Relaxed structures: Fd-3m SrPd2(111) on P63/mmc C(0001)

3 cells of SrPd2(111) on 16 of C(0001), with [11-2] along [11-20]; the film is strained by +2.4% and +2.4% in the plane and −1.9% along its normal. The learned potential PET-MAD placed the film on the substrate, for up to three pairs of terminations. DFT then relaxed up to 6 Å on each side of the interface, with the rest of the substrate held and the rest of the film rigid, and the same atoms of each slab alone.

The interface (128 C, 36 Pd and 18 Sr atoms), relaxed in r2SCAN+rVV10:
182
Lattice="9.824 0 0 -4.912 8.5078 0 0 0 38.4" pbc="T T F"
C -0.019 1.413 6.643
C 2.437 1.413 6.643
C 4.893 1.413 6.643
C 7.349 1.413 6.643
C 1.209 2.122 6.643
C 3.665 2.122 6.643
C 6.121 2.122 6.643
C 8.577 2.122 6.643
C -1.247 3.541 6.643
C 1.209 3.541 6.643
C 3.665 3.541 6.643
C 6.121 3.541 6.643
C -0.019 4.249 6.643
C 2.437 4.249 6.643
C 4.893 4.249 6.643
C 7.349 4.249 6.643
C -2.475 5.668 6.643
C -0.019 5.668 6.643
C 2.437 5.668 6.643
C 4.893 5.668 6.643
C -1.247 6.376 6.643
C 1.209 6.376 6.643
C 3.665 6.376 6.643
C 6.121 6.376 6.643
C -3.703 7.794 6.643
C -1.247 7.794 6.643
C 1.209 7.794 6.643
C 3.665 7.794 6.643
C -2.475 8.503 6.643
C -0.019 8.503 6.643
C 2.437 8.503 6.643
C 4.893 8.503 6.643
C 1.222 0.707 10.146
C 3.678 0.707 10.146
C 6.134 0.707 10.146
C 8.59 0.707 10.146
C 1.222 2.125 10.146
C 3.678 2.125 10.146
C 6.134 2.125 10.146
C 8.59 2.125 10.146
C -0.006 2.834 10.146
C 2.45 2.834 10.146
C 4.906 2.834 10.146
C 7.362 2.834 10.146
C -0.006 4.252 10.146
C 2.45 4.252 10.146
C 4.906 4.252 10.146
C 7.362 4.252 10.146
C -1.234 4.961 10.146
C 1.222 4.961 10.146
C 3.678 4.961 10.146
C 6.134 4.961 10.146
C -1.234 6.379 10.146
C 1.222 6.379 10.146
C 3.678 6.379 10.146
C 6.134 6.379 10.146
C -2.462 7.088 10.146
C -0.006 7.088 10.146
C 2.45 7.088 10.146
C 4.906 7.088 10.146
C -2.462 8.506 10.146
C -0.006 8.506 10.146
C 2.45 8.506 10.146
C 4.906 8.506 10.146
C 0.124 1.368 13.515
C 2.58 1.367 13.506
C 5.037 1.37 13.51
C 7.492 1.366 13.517
C -1.103 2.075 13.516
C 1.354 2.076 13.509
C 3.809 2.074 13.504
C 6.267 2.077 13.511
C -1.102 3.494 13.516
C 1.353 3.495 13.509
C 3.809 3.493 13.5
C 6.264 3.496 13.508
C -2.329 4.201 13.513
C 0.127 4.203 13.516
C 2.584 4.202 13.502
C 5.038 4.204 13.503
C -2.333 5.62 13.516
C 0.123 5.623 13.515
C 2.579 5.62 13.505
C 5.037 5.623 13.51
C -3.557 6.331 13.516
C -1.104 6.329 13.517
C 1.354 6.329 13.512
C 3.809 6.328 13.51
C -3.561 7.75 13.516
C -1.104 7.748 13.516
C 1.35 7.748 13.516
C 3.808 7.747 13.515
C -4.787 8.457 13.516
C -2.33 8.456 13.512
C 0.125 8.458 13.516
C 2.581 8.454 13.517
C 3.602 2.212 16.746
C 2.377 2.916 16.748
C 2.377 0.077 16.766
C 7.299 0.083 16.843
C 9.741 0.085 16.845
C 1.14 0.789 16.771
C 3.597 0.795 16.799
C 8.518 0.794 16.841
C 1.154 2.204 16.804
C 6.061 2.216 16.81
C 8.511 2.204 16.849
C 4.829 2.92 16.754
C 7.29 2.919 16.773
C 2.378 4.332 16.751
C 4.825 4.33 16.756
C 7.292 4.342 16.771
C 3.596 5.041 16.753
C 6.053 5.035 16.808
C -1.313 5.052 16.845
C 1.154 5.051 16.806
C -1.307 6.463 16.844
C 1.145 6.466 16.773
C 3.599 6.457 16.798
C -2.529 7.173 16.845
C 2.377 7.18 16.767
C 4.828 0.081 16.913
C 6.065 0.795 16.913
C -0.08 2.914 16.912
C -0.077 4.343 16.912
C 6.066 6.456 16.906
C -0.084 7.166 16.851
C 4.827 7.17 16.903
Pd 5.375 0.639 19.094
Pd 0.198 3.609 19.091
Pd 5.375 6.592 19.095
Sr 2.059 0.849 19.458
Sr 6.846 3.613 19.466
Sr 2.058 6.372 19.456
Pd 4.481 2.183 21.215
Pd 2.016 3.606 21.207
Pd 4.482 5.031 21.209
Pd 6.954 0.762 21.27
Pd -0.449 2.176 21.267
Pd -0.447 5.036 21.272
Pd -2.868 6.449 21.266
Pd -0.43 7.84 21.265
Pd 4.478 7.882 21.27
Sr 2.031 0.769 22.875
Sr 6.942 3.606 22.88
Sr 2.032 6.442 22.877
Pd 3.666 3.609 23.426
Pd 8.579 0.773 23.469
Pd -1.245 6.445 23.468
Sr 5.306 0.777 23.932
Sr 0.402 3.609 23.931
Sr 5.307 6.443 23.931
Pd 0.396 0.775 25.647
Pd 2.853 2.188 25.65
Pd 5.308 3.611 25.647
Pd -2.059 5.024 25.65
Pd 0.396 6.447 25.647
Pd 2.853 7.86 25.65
Pd 7.768 2.19 25.651
Pd 2.856 5.026 25.651
Pd -2.056 7.862 25.651
Sr 5.306 0.772 27.331
Sr 0.394 3.608 27.331
Sr 5.306 6.444 27.331
Pd 2.035 0.771 27.862
Pd 6.947 3.607 27.862
Pd 2.035 6.443 27.862
Sr 8.58 0.771 28.319
Sr 3.668 3.607 28.319
Sr -1.244 6.443 28.319
Pd 3.689 0.77 30.063
Pd 1.208 2.206 30.06
Pd 6.119 2.173 30.059
Pd -1.223 3.606 30.063
Pd 1.207 5.009 30.059
Pd 6.12 5.042 30.06
Pd 3.689 6.442 30.063
Pd -3.705 7.845 30.059
Pd 1.208 7.878 30.06
Sr 8.59 0.775 31.629
Sr 3.678 3.611 31.629
Sr -1.234 6.447 31.629

The strained slab of Fd-3m SrPd2(111) alone (36 Pd and 18 Sr atoms), relaxed in r2SCAN+rVV10:
54
Lattice="9.824 0 0 -4.912 8.5078 0 0 0 25.6" pbc="T T F"
Pd 5.459 0.718 6.546
Pd 0.546 3.552 6.546
Pd 5.458 6.389 6.546
Sr 2.182 0.718 6.807
Sr 7.095 3.548 6.806
Sr 2.183 6.393 6.806
Pd 7.118 0.719 8.644
Pd -0.282 2.117 8.645
Pd 4.631 2.155 8.645
Pd 2.206 3.554 8.644
Pd -0.281 4.991 8.645
Pd 4.63 4.954 8.646
Pd -2.706 6.391 8.644
Pd -0.281 7.79 8.647
Pd 4.63 7.827 8.644
Sr 2.187 0.72 10.272
Sr 7.097 3.557 10.272
Sr 2.187 6.389 10.272
Pd 8.734 0.719 10.848
Pd 3.822 3.555 10.848
Pd -1.089 6.391 10.848
Sr 5.463 0.72 11.331
Sr 0.549 3.556 11.33
Sr 5.462 6.394 11.33
Pd 0.548 0.721 13.04
Pd 3.005 2.134 13.043
Pd 7.92 2.136 13.044
Pd 5.46 3.557 13.04
Pd -1.907 4.97 13.043
Pd 3.008 4.972 13.044
Pd 0.548 6.393 13.04
Pd -1.904 7.808 13.044
Pd 3.005 7.806 13.043
Sr 5.458 0.718 14.724
Sr 0.546 3.554 14.724
Sr 5.458 6.39 14.724
Pd 2.187 0.718 15.255
Pd 7.099 3.553 15.255
Pd 2.187 6.389 15.255
Sr 8.732 0.717 15.712
Sr 3.82 3.553 15.712
Sr -1.092 6.389 15.712
Pd 3.841 0.716 17.456
Pd 6.271 2.119 17.452
Pd 1.36 2.152 17.453
Pd -1.071 3.552 17.456
Pd 1.359 4.955 17.452
Pd 6.272 4.988 17.453
Pd 3.841 6.388 17.456
Pd -3.553 7.791 17.452
Pd 1.36 7.824 17.453
Sr 8.742 0.721 19.022
Sr 3.83 3.557 19.022
Sr -1.082 6.393 19.022

The interface (128 C, 36 Pd and 18 Sr atoms), relaxed in r2SCAN+rVV10:
182
Lattice="9.824 0 0 -4.912 8.5078 0 0 0 40.32" pbc="T T F"
C -0.019 1.413 7.422
C 2.437 1.413 7.422
C 4.893 1.413 7.422
C 7.349 1.413 7.422
C 1.209 2.122 7.422
C 3.665 2.122 7.422
C 6.121 2.122 7.422
C 8.577 2.122 7.422
C -1.247 3.541 7.422
C 1.209 3.541 7.422
C 3.665 3.541 7.422
C 6.121 3.541 7.422
C -0.019 4.249 7.422
C 2.437 4.249 7.422
C 4.893 4.249 7.422
C 7.349 4.249 7.422
C -2.475 5.668 7.422
C -0.019 5.668 7.422
C 2.437 5.668 7.422
C 4.893 5.668 7.422
C -1.247 6.376 7.422
C 1.209 6.376 7.422
C 3.665 6.376 7.422
C 6.121 6.376 7.422
C -3.703 7.794 7.422
C -1.247 7.794 7.422
C 1.209 7.794 7.422
C 3.665 7.794 7.422
C -2.475 8.503 7.422
C -0.019 8.503 7.422
C 2.437 8.503 7.422
C 4.893 8.503 7.422
C 1.222 0.707 10.926
C 3.678 0.707 10.926
C 6.134 0.707 10.926
C 8.59 0.707 10.926
C 1.222 2.125 10.925
C 3.678 2.125 10.925
C 6.134 2.125 10.925
C 8.59 2.125 10.925
C -0.006 2.834 10.926
C 2.45 2.834 10.926
C 4.906 2.834 10.926
C 7.362 2.834 10.926
C -0.006 4.252 10.925
C 2.45 4.252 10.925
C 4.906 4.252 10.925
C 7.362 4.252 10.925
C -1.234 4.961 10.926
C 1.222 4.961 10.926
C 3.678 4.961 10.926
C 6.134 4.961 10.926
C -1.234 6.379 10.925
C 1.222 6.379 10.925
C 3.678 6.379 10.925
C 6.134 6.379 10.925
C -2.462 7.088 10.926
C -0.006 7.088 10.926
C 2.45 7.088 10.926
C 4.906 7.088 10.926
C -2.462 8.506 10.925
C -0.006 8.506 10.925
C 2.45 8.506 10.925
C 4.906 8.506 10.925
C 0.08 1.413 14.316
C 2.535 1.412 14.315
C 4.99 1.407 14.318
C 7.449 1.414 14.316
C -1.145 2.122 14.316
C 1.309 2.121 14.315
C 3.765 2.119 14.315
C 6.219 2.117 14.314
C -1.148 3.54 14.322
C 1.306 3.541 14.323
C 3.764 3.538 14.32
C 6.217 3.535 14.32
C -2.377 4.242 14.322
C 0.08 4.25 14.323
C 2.537 4.247 14.319
C 4.994 4.247 14.317
C -2.378 5.661 14.323
C 0.079 5.668 14.324
C 2.537 5.667 14.321
C 4.992 5.666 14.316
C -3.602 6.373 14.319
C -1.149 6.372 14.322
C 1.31 6.374 14.321
C 3.766 6.375 14.314
C -3.605 7.792 14.318
C -1.151 7.79 14.323
C 1.308 7.792 14.322
C 3.763 7.794 14.317
C -4.83 8.502 14.318
C -2.376 8.501 14.321
C 0.079 8.496 14.322
C 2.536 8.503 14.317
C 7.402 0.044 17.632
C 6.163 0.76 17.647
C 8.625 0.759 17.65
C 1.26 2.167 17.643
C 3.719 2.17 17.649
C 2.488 2.884 17.636
C 0.027 0.042 17.661
C 2.483 0.046 17.687
C 4.937 0.045 17.681
C 1.25 0.75 17.664
C 3.706 0.756 17.68
C -1.196 2.174 17.682
C 6.168 2.176 17.663
C 0.028 2.883 17.681
C 4.939 2.883 17.663
C 7.396 2.88 17.68
C -2.43 4.295 17.679
C 0.027 4.3 17.708
C 2.485 4.303 17.666
C 4.935 4.296 17.67
C -1.203 5.009 17.718
C 1.252 5.011 17.698
C 3.709 5.011 17.666
C 6.158 5.008 17.659
C -3.657 6.428 17.657
C -1.196 6.427 17.714
C 1.257 6.424 17.703
C 3.716 6.424 17.665
C -2.429 7.14 17.683
C 0.027 7.136 17.707
C 2.484 7.132 17.668
C 4.936 7.137 17.669
Sr 1.848 2.946 20.405
Sr -2.868 5.711 20.386
Sr 1.855 8.484 20.404
Pd 1.913 0.046 22.075
Pd -0.534 1.444 22.076
Pd 4.378 1.473 22.072
Pd 6.825 2.871 22.075
Pd -0.526 4.303 22.087
Pd 4.392 4.288 22.073
Pd 1.916 5.712 22.088
Pd -0.526 7.123 22.089
Pd 4.391 7.138 22.07
Sr 6.842 0.042 23.76
Sr 1.931 2.869 23.76
Sr -2.996 5.71 23.753
Pd 3.562 0.044 24.264
Pd -1.35 2.874 24.265
Pd 3.568 5.713 24.263
Sr 0.292 0.042 24.775
Sr 5.204 2.879 24.775
Sr 0.29 5.714 24.784
Pd 5.201 0.042 26.467
Pd 2.748 1.457 26.47
Pd 7.658 1.455 26.469
Pd 0.289 2.878 26.467
Pd -2.163 4.293 26.47
Pd 2.746 4.291 26.469
Pd 5.201 5.714 26.467
Pd -2.166 7.127 26.469
Pd 2.748 7.129 26.47
Sr 0.292 0.037 28.151
Sr 5.204 2.873 28.151
Sr 0.292 5.709 28.151
Pd 6.839 0.037 28.649
Pd 1.927 2.873 28.649
Pd -2.985 5.709 28.649
Sr 3.563 0.036 29.211
Sr -1.349 2.872 29.211
Sr 3.563 5.708 29.211
Pd 8.465 0.033 30.824
Pd 6.032 1.446 30.825
Pd 1.117 1.47 30.825
Pd 3.553 2.869 30.824
Pd 1.12 4.282 30.825
Pd 6.029 4.306 30.825
Pd -1.359 5.705 30.824
Pd -3.792 7.118 30.825
Pd 1.116 7.142 30.825
Sr 3.567 0.034 32.659
Sr -1.345 2.87 32.659
Sr 3.567 5.706 32.659
Pd 0.287 0.041 32.921
Pd 5.199 2.877 32.921
Pd 0.287 5.713 32.921

The strained slab of Fd-3m SrPd2(111) alone (36 Pd and 18 Sr atoms), relaxed in r2SCAN+rVV10:
54
Lattice="9.824 0 0 -4.912 8.5078 0 0 0 25.6" pbc="T T F"
Sr 6.853 0.043 6.564
Sr 1.941 2.879 6.564
Sr -2.971 5.715 6.564
Pd 1.932 0.04 8.145
Pd -0.51 1.448 8.145
Pd 4.402 1.465 8.149
Pd 6.844 2.875 8.145
Pd -0.51 4.301 8.149
Pd 4.402 4.284 8.145
Pd 1.932 5.711 8.145
Pd -0.51 7.12 8.145
Pd 4.402 7.136 8.149
Sr 6.852 0.036 9.887
Sr 1.94 2.872 9.887
Sr -2.972 5.708 9.887
Pd 3.578 0.038 10.343
Pd -1.334 2.874 10.343
Pd 3.578 5.71 10.343
Sr 0.304 0.039 10.876
Sr 5.216 2.875 10.876
Sr 0.304 5.711 10.876
Pd 5.216 0.041 12.562
Pd 2.764 1.455 12.566
Pd 7.673 1.454 12.565
Pd 0.304 2.877 12.562
Pd -2.148 4.291 12.566
Pd 2.761 4.29 12.565
Pd 5.216 5.713 12.562
Pd -2.151 7.125 12.565
Pd 2.764 7.127 12.566
Sr 0.308 0.036 14.246
Sr 5.22 2.872 14.246
Sr 0.308 5.707 14.246
Pd 6.855 0.036 14.745
Pd 1.943 2.872 14.745
Pd -2.969 5.708 14.745
Sr 3.578 0.035 15.306
Sr -1.334 2.87 15.306
Sr 3.578 5.706 15.306
Pd 8.481 0.032 16.919
Pd 6.048 1.444 16.921
Pd 1.132 1.468 16.921
Pd 3.569 2.868 16.919
Pd 1.136 4.28 16.921
Pd 6.044 4.304 16.921
Pd -1.343 5.704 16.919
Pd -3.776 7.116 16.921
Pd 1.132 7.14 16.921
Sr 3.583 0.033 18.754
Sr -1.329 2.869 18.754
Sr 3.583 5.704 18.754
Pd 0.303 0.039 19.017
Pd 5.215 2.875 19.017
Pd 0.303 5.711 19.017
